Relaxed point defects in Y3RhNi2Sb3 (P3m1)

Each is one defect in a periodic cell, named by the atoms that it adds and removes. Nearby atoms may have rearranged, and its site needn't be the most stable one. Unless it was free, the lattice is the bulk crystal's, which may come from another functional.

One Y vacancy (Ni14Rh7Sb21Y20, net moment 1.4 μB), relaxed in r2SCAN:
62
Lattice="-2.258 -11.733 0 -9.0321 7.822 0 -6.7741 -3.911 -11.1292" pbc="T T T"
Y -13.543 -7.841 -10.997
Sb -11.208 -9.165 -9.372
Sb -9.027 -13.048 -9.329
Sb -13.548 -5.206 -9.32
Sb -9.001 -5.219 -9.286
Sb -15.79 -1.362 -9.296
Sb -11.273 -1.308 -9.308
Sb -13.566 2.599 -9.321
Rh -9.013 -7.817 -8.353
Rh -11.286 -3.967 -8.356
Rh -13.515 0.012 -8.362
Rh -9.032 -0.014 -8.359
Rh -15.811 -4.143 -8.286
Rh -6.585 -3.792 -8.281
Rh -15.604 -6.643 -7.473
Y -9.004 -10.456 -7.371
Y -11.406 -6.62 -7.433
Y -6.754 -6.518 -7.373
Y -13.544 -2.623 -7.372
Y -9.013 -2.631 -7.373
Y -11.267 1.458 -7.444
Sb -6.758 -11.761 -5.534
Sb -9.043 -7.818 -5.538
Sb -11.283 -3.957 -5.529
Sb -6.746 -3.912 -5.535
Sb -13.507 0.001 -5.529
Sb -9.049 0.001 -5.536
Sb -11.309 3.917 -5.499
Ni -4.526 -2.606 -4.945
Ni -4.518 -10.458 -4.604
Ni -11.292 -6.528 -4.615
Ni -6.757 -6.496 -4.604
Ni -9.006 -2.624 -4.598
Ni -11.287 1.292 -4.621
Ni -6.755 1.285 -4.602
Y -6.763 -9.113 -3.71
Y -9.028 -5.227 -3.699
Y -4.51 -5.209 -3.72
Y -11.273 -1.329 -3.704
Y -6.76 -1.318 -3.728
Y -2.268 -1.322 -3.708
Y -9.015 2.592 -3.698
Sb -4.508 -10.445 -1.875
Sb -6.765 -6.49 -1.851
Sb -8.993 -2.634 -1.852
Sb -11.281 1.292 -1.878
Sb -6.758 1.279 -1.87
Sb -9.02 5.206 -1.868
Sb -4.531 -2.63 -1.816
Ni -4.525 -5.187 -0.966
Ni -9.003 -5.2 -0.924
Ni -6.754 -1.357 -0.942
Ni -11.271 -1.323 -0.929
Ni -2.254 -1.323 -0.945
Ni -9.014 2.571 -0.937
Ni -4.509 2.6 -0.947
Y -4.516 -7.832 -0.073
Y -11.287 -3.918 -0.035
Y -2.217 -3.922 -0.046
Y -9.02 -0.026 -0.041
Y -4.495 0.002 -0.043
Y -6.764 3.89 -0.05
